Relaxed structures from a DFT study of the reaction H2O(g) → OH* + H* (dissociative adsorption; OH goes to the Al atom and H to the N atom) at two bonded surface atoms (bare Al and bare N) on clean AlN(10-10)

They can include metastable forms and reference structures, such as a clean host or a free molecule. Learned potentials proposed many of the starting structures, and made any amorphous part.

A slab (Al48H18N48O), relaxed in r2SCAN+rVV10 with the first 48 atoms held:
115
Lattice="12.4152 0 0 0 9.9456 0 0 0 25" pbc="T T F"
H 0 4.48 6
H 3.104 4.48 6
H 6.208 4.48 6
H 9.311 4.48 6
H 0 9.453 6
H 3.104 9.453 6
H 6.208 9.453 6
H 9.311 9.453 6
H 0 2.213 6.542
H 3.104 2.213 6.542
H 6.208 2.213 6.542
H 9.311 2.213 6.542
H 0 7.186 6.542
H 3.104 7.186 6.542
H 6.208 7.186 6.542
H 9.311 7.186 6.542
Al 0 0 7.501
Al 3.104 0 7.501
Al 6.208 0 7.501
Al 9.311 0 7.501
N 0 1.898 7.501
N 3.104 1.898 7.501
N 6.208 1.898 7.501
N 9.311 1.898 7.501
Al 0 4.973 7.501
Al 3.104 4.973 7.501
Al 6.208 4.973 7.501
Al 9.311 4.973 7.501
N 0 6.871 7.501
N 3.104 6.871 7.501
N 6.208 6.871 7.501
N 9.311 6.871 7.501
Al 1.552 2.486 8.397
Al 4.656 2.486 8.397
Al 7.76 2.486 8.397
Al 10.863 2.486 8.397
N 1.552 4.385 8.397
N 4.656 4.385 8.397
N 7.76 4.385 8.397
N 10.863 4.385 8.397
Al 1.552 7.459 8.397
Al 4.656 7.459 8.397
Al 7.76 7.459 8.397
Al 10.863 7.459 8.397
N 1.552 9.357 8.397
N 4.656 9.357 8.397
N 7.76 9.357 8.397
N 10.863 9.357 8.397
N 1.557 1.882 10.179
N 4.656 1.874 10.168
N 7.755 1.882 10.179
N 10.863 1.878 10.183
Al 1.552 4.932 10.196
Al 4.656 4.941 10.186
Al 7.759 4.932 10.196
Al 10.863 4.935 10.2
N 1.552 6.843 10.179
N 4.656 6.849 10.178
N 7.759 6.843 10.179
N 10.863 6.847 10.18
Al 1.551 9.918 10.195
Al 4.656 9.915 10.193
Al 7.76 9.918 10.195
Al 10.863 9.913 10.198
Al 0 7.455 11.047
Al 3.101 7.461 11.038
Al 6.21 7.461 11.038
Al 9.312 7.455 11.048
Al 0.005 2.48 11.054
Al 3.121 2.469 11.067
Al 6.191 2.469 11.067
Al 9.306 2.479 11.054
N 0.003 4.366 11.093
N 3.118 4.364 11.091
N 6.193 4.364 11.091
N 9.308 4.366 11.093
N 0.001 9.34 11.087
N 3.103 9.339 11.082
N 6.208 9.339 11.082
N 9.31 9.34 11.087
N 0.005 1.856 12.892
N 3.116 1.872 12.865
N 6.195 1.872 12.865
N 9.306 1.857 12.892
Al 3.067 4.92 12.912
Al 6.244 4.92 12.912
N 0.003 6.822 12.883
N 3.109 6.817 12.881
N 6.202 6.817 12.881
N 9.308 6.822 12.883
Al 3.098 9.926 12.947
Al 6.214 9.926 12.948
Al 0.001 4.92 12.967
Al 9.31 4.92 12.966
Al 0 9.901 12.961
Al 9.311 9.901 12.961
Al 1.573 2.579 13.541
Al 7.738 2.58 13.541
Al 10.863 2.591 13.533
Al 1.554 7.57 13.523
Al 4.656 7.601 13.483
Al 7.757 7.569 13.523
Al 10.863 7.563 13.526
N 1.559 4.338 13.735
N 4.656 4.329 13.732
N 7.753 4.339 13.735
N 10.863 4.341 13.732
N 1.556 9.316 13.72
N 4.656 9.336 13.707
N 7.755 9.316 13.72
N 10.863 9.312 13.724
Al 4.656 2.418 13.817
H 4.656 4.571 14.725
O 4.656 2.081 15.504
H 4.655 1.154 15.752

A slab (Al48H18N48O), relaxed in r2SCAN+rVV10 with the first 48 atoms held:
115
Lattice="12.4152 0 0 0 9.9456 0 0 0 25" pbc="T T F"
H 0 4.48 6
H 3.104 4.48 6
H 6.208 4.48 6
H 9.311 4.48 6
H 0 9.453 6
H 3.104 9.453 6
H 6.208 9.453 6
H 9.311 9.453 6
H 0 2.213 6.542
H 3.104 2.213 6.542
H 6.208 2.213 6.542
H 9.311 2.213 6.542
H 0 7.186 6.542
H 3.104 7.186 6.542
H 6.208 7.186 6.542
H 9.311 7.186 6.542
Al 0 0 7.501
Al 3.104 0 7.501
Al 6.208 0 7.501
Al 9.311 0 7.501
N 0 1.898 7.501
N 3.104 1.898 7.501
N 6.208 1.898 7.501
N 9.311 1.898 7.501
Al 0 4.973 7.501
Al 3.104 4.973 7.501
Al 6.208 4.973 7.501
Al 9.311 4.973 7.501
N 0 6.871 7.501
N 3.104 6.871 7.501
N 6.208 6.871 7.501
N 9.311 6.871 7.501
Al 1.552 2.486 8.397
Al 4.656 2.486 8.397
Al 7.76 2.486 8.397
Al 10.863 2.486 8.397
N 1.552 4.385 8.397
N 4.656 4.385 8.397
N 7.76 4.385 8.397
N 10.863 4.385 8.397
Al 1.552 7.459 8.397
Al 4.656 7.459 8.397
Al 7.76 7.459 8.397
Al 10.863 7.459 8.397
N 1.552 9.357 8.397
N 4.656 9.357 8.397
N 7.76 9.357 8.397
N 10.863 9.357 8.397
N 1.562 1.876 10.183
N 4.656 1.875 10.171
N 7.749 1.877 10.183
N 10.863 1.875 10.183
Al 1.551 4.932 10.194
Al 4.656 4.933 10.194
Al 7.76 4.932 10.194
Al 10.863 4.934 10.197
N 1.548 6.849 10.174
N 4.656 6.848 10.174
N 7.763 6.849 10.174
N 10.863 6.848 10.176
Al 1.555 9.918 10.198
Al 4.656 9.924 10.188
Al 7.757 9.918 10.198
Al 10.863 9.913 10.2
Al 3.1 7.447 11.031
Al 6.211 7.447 11.031
Al 9.314 7.455 11.043
Al 12.413 7.455 11.043
Al 0.008 2.479 11.053
Al 3.125 2.486 11.077
Al 6.186 2.486 11.077
Al 9.304 2.479 11.052
N 0 4.364 11.085
N 3.102 4.371 11.075
N 6.209 4.37 11.075
N 9.312 4.364 11.085
N 0.004 9.34 11.094
N 3.119 9.333 11.103
N 6.192 9.333 11.103
N 9.307 9.34 11.094
N 0.006 1.852 12.894
N 3.13 1.867 12.881
N 6.181 1.868 12.883
N 9.306 1.852 12.894
Al 3.109 4.904 12.94
Al 6.202 4.904 12.94
N 3.088 6.826 12.857
N 6.224 6.826 12.857
N 9.314 6.822 12.874
N 12.412 6.822 12.874
Al 3.061 9.939 12.926
Al 6.25 9.939 12.927
Al 0.002 4.918 12.956
Al 9.309 4.918 12.956
Al -0.001 9.9 12.97
Al 9.313 9.9 12.97
Al 1.577 2.588 13.535
Al 7.735 2.589 13.533
Al 10.863 2.594 13.529
Al 4.656 7.425 13.522
Al 1.543 7.559 13.513
Al 7.768 7.559 13.513
Al 10.863 7.559 13.523
N 1.554 4.343 13.72
N 7.758 4.343 13.72
N 10.863 4.344 13.726
N 4.656 4.4 13.719
N 1.559 9.307 13.736
N 7.752 9.307 13.736
N 10.863 9.307 13.734
Al 4.654 2.581 13.84
N 4.655 9.249 13.765
H 4.654 9.667 14.703
O 4.645 1.753 15.381
H 4.667 2.259 16.192
